Relaxed crystal structures

Pa2ZnAl3 (P63/mmc), relaxed in r2SCAN:
{"group": "P6_3/mmc", "cell": {"a": 5.605, "c": 8.518}, "sites": [["Pa", "4f", "1/3", "2/3", 0.0893], ["Zn", "2a", 0, 0, 0], ["Al", "6h", 0.828, 0.656, 0.25]]}

Sr2ZnAl (R3m), relaxed in r2SCAN:
{"group": "R3m", "cell": {"a": 4.504, "c": 24.448}, "sites": [["Sr", "3a", 0, 0, 0], ["Sr", "3a", 0, 0, 0.1768], ["Zn", "3a", 0, 0, 0.4212], ["Al", "3a", 0, 0, 0.7558]]}

V7W (Im-3m), relaxed in r2SCAN:
{"group": "Im-3m", "cell": {"a": 6.019}, "sites": [["W", "2a", 0, 0, 0], ["V", "6b", 0, 0.5, 0.5], ["V", "8c", 0.25, 0.25, 0.25]]}
